Relaxed surfaces of W6Ti4O25 (Cmc21)

Miller indices refer to the conventional cell with roughly a = 6.9 Å, b = 12.3 Å, c = 27.8 Å. A slab's termination, or an adsorbate's site, needn't be the most stable one. Unless it was free, the lattice is the bulk crystal's, which may come from another functional.

A (110) slab with NH3 added as an adsorbate (3 H, 1 N, 100 O, 16 Ti and 24 W atoms), relaxed in r2SCAN+U with the first 40 atoms held:
144
Lattice="7.0826 0 0 0 27.8749 0 0 0 28.0256" pbc="T T F"
O 3.03 4.323 6.285
O 3.122 9.923 6.329
O 3.057 20.919 6.31
O 3.049 26.53 6.298
O 3.119 15.496 6.386
W 2.963 4.03 7.959
W 3.027 9.724 8.017
W 2.948 20.813 8.005
W 3.008 26.392 7.993
W 3.018 15.256 8.066
O 2.115 2.461 8.255
O 2.328 8.092 8.379
O 2.219 13.661 8.389
O 2.158 19.237 8.445
O 2.271 24.811 8.437
O 4.656 3.948 8.62
O 1.974 22.206 8.621
O 4.702 26.463 8.646
O 4.7 9.807 8.706
O 2.058 11.061 8.725
O 4.612 20.887 8.7
O 2.075 27.767 8.682
O 2.119 5.385 8.774
O 4.692 15.252 8.777
O 2.11 16.612 8.801
W 0.893 6.957 9.32
Ti 0.992 1.36 9.454
O 6.626 5.711 9.481
Ti 1.033 12.577 9.529
Ti 0.978 23.684 9.47
O 6.991 25.191 9.544
O 7.012 2.877 9.619
O 7.015 8.565 9.616
Ti 0.998 18.109 9.557
O 6.745 0.165 9.683
O 6.761 11.397 9.745
O 7.058 14.078 9.687
O 6.738 16.888 9.746
O 7.003 19.576 9.788
O 6.746 22.494 9.858
Ti 5.834 4.122 10.097
Ti 5.897 26.477 10.125
Ti 5.912 9.852 10.206
Ti 5.92 15.343 10.224
W 5.826 20.914 10.34
O 2.084 7.178 10.917
O 4.422 5.409 11.026
O 4.766 8.28 11.049
O 4.609 24.993 11.018
O 1.962 1.442 11.069
O 4.623 2.685 11.06
O 4.653 13.847 11.133
O 4.555 19.449 11.128
O 1.942 23.77 11.114
O 4.416 10.992 11.228
O 1.987 12.628 11.156
O 1.958 18.126 11.224
O 4.364 22.129 11.242
O 4.408 27.701 11.152
O 4.439 16.581 11.306
W 3.748 6.948 11.569
W 3.683 1.334 11.677
W 3.657 23.691 11.706
W 3.708 12.509 11.754
W 3.672 18.071 11.812
O 6.735 4.262 11.951
O 6.748 26.482 11.983
O 6.793 9.883 12.089
O 6.778 15.345 12.083
O 6.808 20.918 12.167
O 3.653 6.957 13.344
O 3.658 1.399 13.441
O 3.703 12.581 13.523
O 3.645 23.83 13.462
O 3.69 18.199 13.581
W 6.766 4.117 13.716
W 6.76 15.278 13.845
W 6.738 26.431 13.754
W 6.779 9.75 13.855
W 6.695 20.888 13.942
O 6.004 2.62 14.21
O 1.406 4.155 14.281
O 6.083 8.173 14.32
O 6.033 24.916 14.29
O 5.891 5.486 14.431
O 6.054 13.765 14.379
O 1.399 15.41 14.444
O 1.375 26.552 14.364
O 5.786 27.766 14.372
O 1.376 9.851 14.473
O 5.808 11.054 14.537
O 5.807 16.621 14.465
O 6.022 19.344 14.472
O 5.662 22.211 14.462
O 1.267 21.128 14.616
W 4.606 6.961 15.176
Ti 4.523 1.391 15.294
Ti 4.538 23.78 15.33
Ti 4.535 12.544 15.372
Ti 4.61 18.054 15.421
O 3.696 8.547 15.642
O 3.407 5.632 15.734
O 3.378 0.139 15.845
O 3.714 2.947 15.766
O 3.697 14.125 15.822
O 3.696 25.336 15.779
Ti 2.359 4.148 15.949
O 3.405 11.3 15.937
O 3.422 16.832 15.911
O 3.42 22.506 15.91
O 3.834 19.659 16.049
Ti 2.331 26.499 15.993
Ti 2.367 15.302 16.058
Ti 2.435 9.732 16.173
W 2.473 20.887 16.202
O 5.755 1.305 16.746
O 1.267 2.638 16.713
O 1.276 8.182 16.734
O 1.253 19.31 16.741
O 1.259 13.825 16.794
O 5.75 23.728 16.813
O 1.312 24.977 16.788
O 5.726 6.913 16.895
O 5.673 12.539 16.913
O 5.795 17.878 16.901
O 1.141 5.248 17.047
O 0.99 10.874 17.062
O 1.137 27.572 17.141
O 1.038 22.013 17.161
O 1.25 16.389 17.285
W 0.346 1.296 17.455
W 0.36 6.832 17.469
W 0.309 12.469 17.501
W 0.339 23.647 17.507
W 0.405 17.961 17.564
N 3.194 9.616 18.259
H 3.793 8.808 18.398
H 3.726 10.441 18.517
H 2.414 9.539 18.906
O 0.247 1.549 19.136
O 0.384 7.047 19.166
O 0.317 12.59 19.205
O 0.333 18.266 19.237
O 0.241 23.861 19.193

A (110) slab with NH3 added as an adsorbate (3 H, 1 N, 100 O, 16 Ti and 24 W atoms), relaxed in r2SCAN+U with the first 40 atoms held:
144
Lattice="7.0826 0 0 0 27.8749 0 0 0 28.0256" pbc="T T F"
O 3.03 4.323 6.285
O 3.122 9.923 6.329
O 3.057 20.919 6.31
O 3.049 26.53 6.298
O 3.119 15.496 6.386
W 2.963 4.03 7.959
W 3.027 9.724 8.017
W 2.948 20.813 8.005
W 3.008 26.392 7.993
W 3.018 15.256 8.066
O 2.115 2.461 8.255
O 2.328 8.092 8.379
O 2.219 13.661 8.389
O 2.158 19.237 8.445
O 2.271 24.811 8.437
O 4.656 3.948 8.62
O 1.974 22.206 8.621
O 4.702 26.463 8.646
O 4.7 9.807 8.706
O 2.058 11.061 8.725
O 4.612 20.887 8.7
O 2.075 27.767 8.682
O 2.119 5.385 8.774
O 4.692 15.252 8.777
O 2.11 16.612 8.801
W 0.893 6.957 9.32
Ti 0.992 1.36 9.454
O 6.626 5.711 9.481
Ti 1.033 12.577 9.529
Ti 0.978 23.684 9.47
O 6.991 25.191 9.544
O 7.012 2.877 9.619
O 7.015 8.565 9.616
Ti 0.998 18.109 9.557
O 6.745 0.165 9.683
O 6.761 11.397 9.745
O 7.058 14.078 9.687
O 6.738 16.888 9.746
O 7.003 19.576 9.788
O 6.746 22.494 9.858
Ti 5.841 4.121 10.114
Ti 5.896 26.481 10.121
Ti 5.905 9.85 10.19
Ti 5.92 15.345 10.226
W 5.827 20.914 10.339
O 2.087 7.191 10.914
O 4.417 5.413 11.029
O 4.614 24.988 11.018
O 1.957 1.442 11.07
O 4.625 2.68 11.057
O 4.769 8.284 11.063
O 4.557 19.447 11.126
O 1.943 23.771 11.114
O 4.395 27.691 11.104
O 4.414 10.997 11.232
O 1.987 12.628 11.159
O 4.654 13.849 11.16
O 1.959 18.125 11.224
O 4.361 22.125 11.239
O 4.441 16.58 11.305
W 3.745 6.95 11.575
W 3.685 1.321 11.654
W 3.659 23.689 11.705
W 3.705 12.509 11.771
W 3.674 18.071 11.811
O 6.736 4.268 11.969
O 6.73 26.511 11.989
O 6.786 9.899 12.064
O 6.787 15.353 12.084
O 6.811 20.92 12.166
O 3.687 1.335 13.417
O 3.634 6.958 13.351
O 3.685 12.557 13.544
O 3.653 23.824 13.462
O 3.693 18.2 13.58
W 6.765 4.141 13.747
W 6.766 9.765 13.818
W 6.759 15.28 13.846
W 6.756 26.436 13.757
W 6.705 20.891 13.941
O 6.025 2.624 14.246
O 1.37 4.217 14.342
O 6.069 8.198 14.287
O 6.047 24.917 14.279
O 1.407 26.526 14.33
O 5.857 5.511 14.442
O 1.397 9.867 14.408
O 6.035 13.771 14.368
O 5.833 27.769 14.427
O 5.807 11.064 14.504
O 1.395 15.396 14.46
O 5.813 16.628 14.465
O 6.029 19.348 14.471
O 5.673 22.214 14.462
O 1.279 21.135 14.61
W 4.593 6.994 15.18
Ti 4.528 1.403 15.265
Ti 4.555 23.788 15.324
Ti 4.535 12.551 15.396
Ti 4.614 18.063 15.42
O 3.693 2.951 15.639
O 3.665 8.585 15.632
O 3.421 5.679 15.799
O 3.696 14.12 15.839
O 3.71 25.343 15.758
O 3.378 0.147 15.85
O 3.431 16.832 15.911
O 3.439 22.514 15.917
Ti 2.363 9.769 16.046
O 3.436 11.277 15.989
O 3.833 19.664 16.04
Ti 2.346 26.509 15.969
Ti 2.412 4.181 16.078
Ti 2.368 15.313 16.072
W 2.48 20.902 16.199
O 1.2 2.62 16.599
O 1.251 19.33 16.737
O 5.668 1.367 16.813
O 1.28 13.848 16.844
O 5.773 23.753 16.804
O 1.345 24.991 16.81
O 1 5.348 16.925
O 5.721 7.064 16.889
O 1.357 8.299 16.897
O 5.732 12.541 16.878
O 5.794 17.895 16.902
O 1.076 10.896 17.095
O 1.069 27.58 17.055
O 1.051 22.029 17.161
O 1.252 16.413 17.282
W 0.309 1.309 17.399
W 0.338 6.921 17.484
W 0.341 12.477 17.534
W 0.356 23.665 17.511
W 0.404 17.983 17.563
N 3.097 4.026 18.184
H 3.838 3.336 18.273
H 3.462 4.907 18.533
H 2.336 3.746 18.796
O 0.351 1.617 19.082
O 0.325 6.908 19.193
O 0.297 12.617 19.23
O 0.335 18.291 19.236
O 0.246 23.872 19.198

A (110) slab with NH3 added as an adsorbate (3 H, 1 N, 100 O, 16 Ti and 24 W atoms), relaxed in r2SCAN+U with the first 40 atoms held:
144
Lattice="7.0826 0 0 0 27.8749 0 0 0 28.0256" pbc="T T F"
O 3.03 4.323 6.285
O 3.122 9.923 6.329
O 3.057 20.919 6.31
O 3.049 26.53 6.298
O 3.119 15.496 6.386
W 2.963 4.03 7.959
W 3.027 9.724 8.017
W 2.948 20.813 8.005
W 3.008 26.392 7.993
W 3.018 15.256 8.066
O 2.115 2.461 8.255
O 2.328 8.092 8.379
O 2.219 13.661 8.389
O 2.158 19.237 8.445
O 2.271 24.811 8.437
O 4.656 3.948 8.62
O 1.974 22.206 8.621
O 4.702 26.463 8.646
O 4.7 9.807 8.706
O 2.058 11.061 8.725
O 4.612 20.887 8.7
O 2.075 27.767 8.682
O 2.119 5.385 8.774
O 4.692 15.252 8.777
O 2.11 16.612 8.801
W 0.893 6.957 9.32
Ti 0.992 1.36 9.454
O 6.626 5.711 9.481
Ti 1.033 12.577 9.529
Ti 0.978 23.684 9.47
O 6.991 25.191 9.544
O 7.012 2.877 9.619
O 7.015 8.565 9.616
Ti 0.998 18.109 9.557
O 6.745 0.165 9.683
O 6.761 11.397 9.745
O 7.058 14.078 9.687
O 6.738 16.888 9.746
O 7.003 19.576 9.788
O 6.746 22.494 9.858
Ti 5.835 4.118 10.097
Ti 5.903 26.478 10.141
Ti 5.906 9.852 10.192
Ti 5.92 15.345 10.227
W 5.824 20.914 10.332
O 2.089 7.188 10.915
O 4.621 2.685 11.046
O 4.424 5.417 11.048
O 4.613 24.987 11.011
O 1.957 1.449 11.068
O 4.77 8.287 11.061
O 4.556 19.441 11.119
O 1.935 23.772 11.115
O 4.398 27.7 11.141
O 4.418 10.996 11.229
O 1.989 12.626 11.159
O 4.655 13.848 11.161
O 1.958 18.125 11.226
O 4.346 22.117 11.197
O 4.44 16.577 11.304
W 3.747 6.957 11.582
W 3.681 1.335 11.664
W 3.658 23.68 11.682
W 3.707 12.506 11.771
W 3.674 18.068 11.81
O 6.737 4.256 11.944
O 6.737 26.508 12.013
O 6.798 9.897 12.064
O 6.79 15.35 12.082
O 6.783 20.929 12.169
O 3.664 1.409 13.427
O 3.633 6.988 13.358
O 3.679 23.767 13.439
O 3.695 12.548 13.544
O 3.702 18.198 13.579
W 6.757 4.142 13.712
W 6.786 9.757 13.82
W 6.766 15.272 13.845
W 6.741 26.454 13.795
W 6.72 20.879 13.944
O 6.01 2.645 14.235
O 1.392 4.227 14.283
O 6.082 8.193 14.281
O 6.047 24.92 14.323
O 5.865 5.513 14.396
O 1.417 9.84 14.415
O 6.042 13.762 14.365
O 1.346 26.568 14.419
O 5.787 27.791 14.435
O 5.83 11.056 14.51
O 1.403 15.385 14.456
O 5.821 16.619 14.467
O 6.035 19.341 14.474
O 5.734 22.215 14.522
O 1.321 21.07 14.556
W 4.612 6.988 15.185
Ti 4.504 1.421 15.28
Ti 4.549 23.777 15.298
Ti 4.549 12.542 15.395
Ti 4.619 18.054 15.419
O 3.671 2.978 15.726
O 3.423 5.664 15.746
O 3.702 8.576 15.665
O 3.674 25.326 15.655
O 3.358 0.181 15.847
O 3.708 14.111 15.837
Ti 2.346 4.192 15.949
O 3.435 16.822 15.906
O 3.424 22.499 15.894
O 3.45 11.268 15.986
O 3.844 19.652 16.05
Ti 2.383 9.755 16.057
Ti 2.377 15.3 16.068
Ti 2.391 26.511 16.108
W 2.479 20.883 16.184
O 1.21 2.703 16.686
O 1.257 19.304 16.72
O 1.262 24.94 16.726
O 5.64 1.404 16.817
O 5.827 6.969 16.827
O 1.292 13.832 16.838
O 1.391 8.281 16.91
O 5.744 12.532 16.879
O 5.8 17.876 16.903
O 5.668 23.784 16.881
O 0.965 27.63 17.012
O 1.188 5.315 17.087
O 1.09 10.881 17.095
O 0.973 22.001 17.064
O 1.26 16.394 17.283
W 0.274 1.36 17.417
W 0.407 6.892 17.526
W 0.354 12.463 17.533
W 0.299 23.633 17.464
W 0.412 17.965 17.559
N 3.192 26.428 18.179
H 3.84 25.653 18.283
H 3.694 27.281 18.404
H 2.452 26.314 18.864
O 0.276 1.518 19.119
O 0.295 6.995 19.221
O 0.313 12.609 19.229
O 0.35 18.287 19.229
O 0.319 23.86 19.159

A (110) slab with NH3 added as an adsorbate (3 H, 1 N, 100 O, 16 Ti and 24 W atoms, net moment 2 μB), relaxed in r2SCAN+U with the first 40 atoms held:
144
Lattice="7.0826 0 0 0 27.8749 0 0 0 28.0256" pbc="T T F"
O 3.03 4.323 6.285
O 3.122 9.923 6.329
O 3.057 20.919 6.31
O 3.049 26.53 6.298
O 3.119 15.496 6.386
W 2.963 4.03 7.959
W 3.027 9.724 8.017
W 2.948 20.813 8.005
W 3.008 26.392 7.993
W 3.018 15.256 8.066
O 2.115 2.461 8.255
O 2.328 8.092 8.379
O 2.219 13.661 8.389
O 2.158 19.237 8.445
O 2.271 24.811 8.437
O 4.656 3.948 8.62
O 1.974 22.206 8.621
O 4.702 26.463 8.646
O 4.7 9.807 8.706
O 2.058 11.061 8.725
O 4.612 20.887 8.7
O 2.075 27.767 8.682
O 2.119 5.385 8.774
O 4.692 15.252 8.777
O 2.11 16.612 8.801
W 0.893 6.957 9.32
Ti 0.992 1.36 9.454
O 6.626 5.711 9.481
Ti 1.033 12.577 9.529
Ti 0.978 23.684 9.47
O 6.991 25.191 9.544
O 7.012 2.877 9.619
O 7.015 8.565 9.616
Ti 0.998 18.109 9.557
O 6.745 0.165 9.683
O 6.761 11.397 9.745
O 7.058 14.078 9.687
O 6.738 16.888 9.746
O 7.003 19.576 9.788
O 6.746 22.494 9.858
Ti 5.836 4.119 10.1
Ti 5.896 26.474 10.128
Ti 5.907 9.852 10.191
Ti 5.919 15.347 10.224
W 5.829 20.915 10.351
O 2.091 7.185 10.915
O 4.627 2.692 11.049
O 4.43 5.416 11.046
O 4.597 24.991 10.988
O 1.964 1.447 11.068
O 4.773 8.286 11.062
O 4.558 19.444 11.144
O 1.94 23.767 11.115
O 4.412 10.991 11.222
O 1.99 12.629 11.158
O 4.66 13.841 11.174
O 4.419 16.565 11.242
O 1.947 18.125 11.22
O 4.411 27.707 11.161
O 4.368 22.129 11.251
W 3.75 6.956 11.581
W 3.687 1.344 11.675
W 3.658 23.694 11.701
W 3.706 12.5 11.773
W 3.666 18.05 11.781
O 6.761 4.266 11.942
O 6.727 26.449 11.989
O 6.795 9.91 12.065
O 6.756 15.394 12.1
O 6.812 20.922 12.185
O 3.672 1.437 13.437
O 3.646 6.979 13.356
O 3.684 12.522 13.546
O 3.668 23.86 13.455
O 3.674 18.091 13.551
W 6.791 4.151 13.711
W 6.792 9.771 13.821
W 6.744 26.454 13.763
W 6.739 15.285 13.861
W 6.692 20.876 13.967
O 6.023 2.664 14.224
O 1.425 4.199 14.294
O 6.089 8.207 14.281
O 1.391 26.598 14.341
O 5.808 27.817 14.35
O 5.911 5.531 14.395
O 1.427 9.84 14.407
O 6.007 13.771 14.35
O 6.041 24.968 14.369
O 5.84 11.069 14.518
O 1.38 15.348 14.461
O 5.814 16.625 14.535
O 5.93 19.351 14.454
O 5.731 22.24 14.539
O 1.256 20.966 14.672
W 4.632 6.99 15.181
Ti 4.552 1.425 15.287
Ti 4.49 23.77 15.34
Ti 4.532 12.547 15.399
Ti 4.553 18.049 15.381
O 3.46 5.651 15.742
O 3.7 8.565 15.652
O 3.402 0.172 15.815
O 3.731 2.971 15.775
O 3.658 14.103 15.811
O 3.613 19.654 15.847
O 3.666 25.355 15.842
O 3.404 16.808 15.948
O 3.363 22.561 15.893
Ti 2.386 4.181 15.961
O 3.464 11.255 16.012
Ti 2.342 26.547 15.977
Ti 2.386 9.751 16.055
Ti 2.334 15.299 16.086
W 2.426 20.913 16.358
O 5.784 1.318 16.741
O 1.274 2.698 16.735
O 1.192 25.052 16.718
O 5.849 6.975 16.821
O 1.409 8.294 16.938
O 5.74 12.581 16.872
O 5.662 18.053 16.914
O 5.682 23.684 16.93
O 1.064 10.896 17.049
O 1.308 13.855 16.953
O 1.164 19.385 17.002
O 1.215 5.323 17.067
O 1.114 16.441 17.187
O 1.192 27.627 17.168
O 1.08 22.11 17.264
W 0.368 1.338 17.467
W 0.426 6.89 17.526
W 0.293 23.739 17.529
W 0.338 12.46 17.553
W 0.271 17.977 17.621
N 3.493 21.091 18.295
H 4.093 21.914 18.305
H 4.084 20.281 18.464
O 0.246 1.585 19.147
H 2.857 21.165 19.083
O 0.307 6.968 19.222
O 0.261 24.027 19.212
O 0.264 12.517 19.253
O 0.137 18.128 19.321

A (110) slab with NH3 added as an adsorbate (3 H, 1 N, 100 O, 16 Ti and 24 W atoms), relaxed in r2SCAN+U with the first 40 atoms held:
144
Lattice="7.0826 0 0 0 27.8749 0 0 0 28.0256" pbc="T T F"
O 3.03 4.323 6.285
O 3.122 9.923 6.329
O 3.057 20.919 6.31
O 3.049 26.53 6.298
O 3.119 15.496 6.386
W 2.963 4.03 7.959
W 3.027 9.724 8.017
W 2.948 20.813 8.005
W 3.008 26.392 7.993
W 3.018 15.256 8.066
O 2.115 2.461 8.255
O 2.328 8.092 8.379
O 2.219 13.661 8.389
O 2.158 19.237 8.445
O 2.271 24.811 8.437
O 4.656 3.948 8.62
O 1.974 22.206 8.621
O 4.702 26.463 8.646
O 4.7 9.807 8.706
O 2.058 11.061 8.725
O 4.612 20.887 8.7
O 2.075 27.767 8.682
O 2.119 5.385 8.774
O 4.692 15.252 8.777
O 2.11 16.612 8.801
W 0.893 6.957 9.32
Ti 0.992 1.36 9.454
O 6.626 5.711 9.481
Ti 1.033 12.577 9.529
Ti 0.978 23.684 9.47
O 6.991 25.191 9.544
O 7.012 2.877 9.619
O 7.015 8.565 9.616
Ti 0.998 18.109 9.557
O 6.745 0.165 9.683
O 6.761 11.397 9.745
O 7.058 14.078 9.687
O 6.738 16.888 9.746
O 7.003 19.576 9.788
O 6.746 22.494 9.858
Ti 5.836 4.122 10.099
Ti 5.897 26.476 10.125
Ti 5.907 9.855 10.191
Ti 5.918 15.348 10.227
W 5.828 20.913 10.351
O 2.092 7.178 10.916
O 4.624 2.687 11.048
O 4.597 24.991 10.999
O 1.964 1.443 11.068
O 4.433 5.411 11.053
O 4.774 8.28 11.053
O 1.939 23.769 11.118
O 4.415 10.984 11.218
O 1.992 12.624 11.157
O 4.664 13.835 11.169
O 4.402 16.561 11.202
O 1.941 18.132 11.219
O 4.563 19.445 11.151
O 4.36 22.131 11.242
O 4.413 27.706 11.17
W 3.752 6.954 11.58
W 3.685 1.343 11.678
W 3.655 23.692 11.702
W 3.71 12.495 11.769
W 3.666 18.043 11.769
O 6.76 4.253 11.946
O 6.727 26.445 11.992
O 6.804 9.903 12.061
O 6.736 15.424 12.104
O 6.804 20.947 12.191
O 3.662 1.444 13.441
O 3.652 6.993 13.356
O 3.696 12.514 13.54
O 3.684 18.043 13.533
O 3.661 23.841 13.462
W 6.787 4.152 13.715
W 6.81 9.778 13.819
W 6.727 26.455 13.765
W 6.748 15.308 13.868
W 6.694 20.893 13.971
O 6.003 2.676 14.244
O 1.421 4.202 14.298
O 6.094 8.223 14.295
O 5.805 27.828 14.338
O 5.922 5.545 14.385
O 1.446 9.851 14.404
O 6.007 13.795 14.356
O 1.402 15.346 14.443
O 6.002 24.976 14.375
O 1.37 26.593 14.354
O 5.87 11.086 14.506
O 5.934 19.377 14.468
O 5.725 22.258 14.538
O 5.855 16.649 14.564
O 1.255 20.981 14.676
W 4.638 7.003 15.18
Ti 4.538 1.438 15.289
Ti 4.484 23.776 15.337
Ti 4.556 12.569 15.39
Ti 4.511 18.112 15.394
O 3.48 5.638 15.719
O 3.69 8.553 15.671
O 3.411 0.139 15.805
O 3.701 2.95 15.803
O 3.643 14.082 15.794
O 3.574 19.59 15.817
O 3.62 25.31 15.824
O 3.358 22.508 15.9
Ti 2.377 4.204 15.967
O 3.507 11.244 16.004
O 3.434 16.782 15.994
Ti 2.321 26.557 15.985
Ti 2.401 9.781 16.056
Ti 2.346 15.321 16.072
W 2.39 20.946 16.414
O 5.763 1.319 16.745
O 1.234 2.731 16.738
O 5.851 6.98 16.823
O 1.173 25.091 16.773
O 1.394 8.328 16.948
O 5.768 12.616 16.864
O 5.632 23.73 16.911
O 1.095 10.944 17.04
O 1.33 13.91 17.022
O 5.661 18.135 16.973
O 1.236 5.355 17.068
O 1.054 16.497 17.083
O 1.181 19.47 17.148
O 1.188 27.662 17.156
O 1.007 22.169 17.301
W 0.347 1.361 17.469
W 0.428 6.916 17.53
W 0.356 12.496 17.567
W 0.254 18.005 17.642
W 0.237 23.785 17.561
N 3.528 20.936 18.311
H 4.139 20.124 18.355
H 4.112 21.765 18.381
H 2.928 20.915 19.13
O 0.229 1.6 19.15
O 0.305 6.99 19.226
O 0.151 24.061 19.246
O 0.254 12.512 19.266
O 0.145 18.001 19.348

A (110) slab (100 O, 16 Ti and 24 W atoms), relaxed in r2SCAN+U with the first 40 atoms held:
140
Lattice="7.0826 0 0 0 27.8749 0 0 0 28.0256" pbc="T T F"
O 3.03 4.323 6.285
O 3.122 9.923 6.329
O 3.057 20.919 6.31
O 3.049 26.53 6.298
O 3.119 15.496 6.386
W 2.963 4.03 7.959
W 3.027 9.724 8.017
W 2.948 20.813 8.005
W 3.008 26.392 7.993
W 3.018 15.256 8.066
O 2.115 2.461 8.255
O 2.328 8.092 8.379
O 2.219 13.661 8.389
O 2.158 19.237 8.445
O 2.271 24.811 8.437
O 4.656 3.948 8.62
O 1.974 22.206 8.621
O 4.702 26.463 8.646
O 4.7 9.807 8.706
O 2.058 11.061 8.725
O 4.612 20.887 8.7
O 2.075 27.767 8.682
O 2.119 5.385 8.774
O 4.692 15.252 8.777
O 2.11 16.612 8.801
W 0.893 6.957 9.32
Ti 0.992 1.36 9.454
O 6.626 5.711 9.481
Ti 1.033 12.577 9.529
Ti 0.978 23.684 9.47
O 6.991 25.191 9.544
O 7.012 2.877 9.619
O 7.015 8.565 9.616
Ti 0.998 18.109 9.557
O 6.745 0.165 9.683
O 6.761 11.397 9.745
O 7.058 14.078 9.687
O 6.738 16.888 9.746
O 7.003 19.576 9.788
O 6.746 22.494 9.858
Ti 5.836 4.12 10.101
Ti 5.897 26.478 10.126
Ti 5.907 9.852 10.192
Ti 5.92 15.345 10.227
W 5.826 20.914 10.34
O 2.09 7.182 10.916
O 4.43 5.415 11.046
O 4.609 24.994 11.016
O 1.963 1.444 11.068
O 4.623 2.689 11.057
O 4.769 8.286 11.06
O 4.556 19.448 11.13
O 1.943 23.77 11.113
O 4.419 10.995 11.227
O 1.989 12.625 11.159
O 4.654 13.848 11.162
O 1.959 18.124 11.223
O 4.365 22.13 11.242
O 4.41 27.705 11.156
O 4.441 16.58 11.301
W 3.749 6.955 11.581
W 3.684 1.338 11.677
W 3.658 23.692 11.705
W 3.708 12.505 11.77
W 3.674 18.069 11.81
O 6.753 4.255 11.945
O 6.75 26.484 11.982
O 6.799 9.893 12.063
O 6.787 15.352 12.084
O 6.81 20.918 12.168
O 3.662 1.411 13.44
O 3.643 6.979 13.357
O 3.697 12.543 13.542
O 3.646 23.833 13.461
O 3.693 18.19 13.579
W 6.776 4.132 13.714
W 6.79 9.754 13.819
W 6.763 15.276 13.847
W 6.74 26.442 13.753
W 6.696 20.893 13.943
O 6.008 2.642 14.223
O 1.41 4.185 14.296
O 6.085 8.192 14.284
O 6.028 24.932 14.295
O 5.897 5.511 14.399
O 1.423 9.831 14.41
O 6.037 13.767 14.366
O 1.377 26.559 14.363
O 5.796 27.785 14.365
O 5.839 11.057 14.508
O 1.401 15.381 14.456
O 5.823 16.626 14.468
O 6.015 19.353 14.475
O 5.67 22.223 14.458
O 1.268 21.125 14.617
W 4.624 6.976 15.184
Ti 4.529 1.406 15.297
Ti 4.539 23.789 15.332
Ti 4.549 12.538 15.397
Ti 4.611 18.056 15.424
O 3.447 5.637 15.734
O 3.702 8.556 15.663
O 3.391 0.141 15.838
O 3.71 2.951 15.775
O 3.701 14.102 15.837
O 3.688 25.336 15.781
O 3.436 16.815 15.908
O 3.429 22.503 15.908
Ti 2.37 4.17 15.964
O 3.458 11.253 15.981
O 3.821 19.651 16.042
Ti 2.333 26.513 15.993
Ti 2.388 9.745 16.054
Ti 2.373 15.296 16.071
W 2.471 20.894 16.207
O 5.755 1.317 16.749
O 1.254 2.678 16.72
O 5.837 6.953 16.825
O 1.289 13.832 16.845
O 1.244 19.328 16.758
O 5.749 23.739 16.814
O 1.305 25.001 16.798
O 1.394 8.272 16.908
O 5.744 12.528 16.878
O 5.789 17.889 16.905
O 1.208 5.302 17.074
O 1.092 10.876 17.081
O 1.146 27.602 17.131
O 1.043 22.033 17.157
O 1.248 16.402 17.268
W 0.347 1.321 17.456
W 0.419 6.876 17.521
W 0.356 12.455 17.53
W 0.338 23.663 17.51
W 0.4 17.969 17.568
O 0.25 1.559 19.138
O 0.311 6.976 19.216
O 0.316 12.589 19.226
O 0.331 18.256 19.243
O 0.237 23.87 19.196
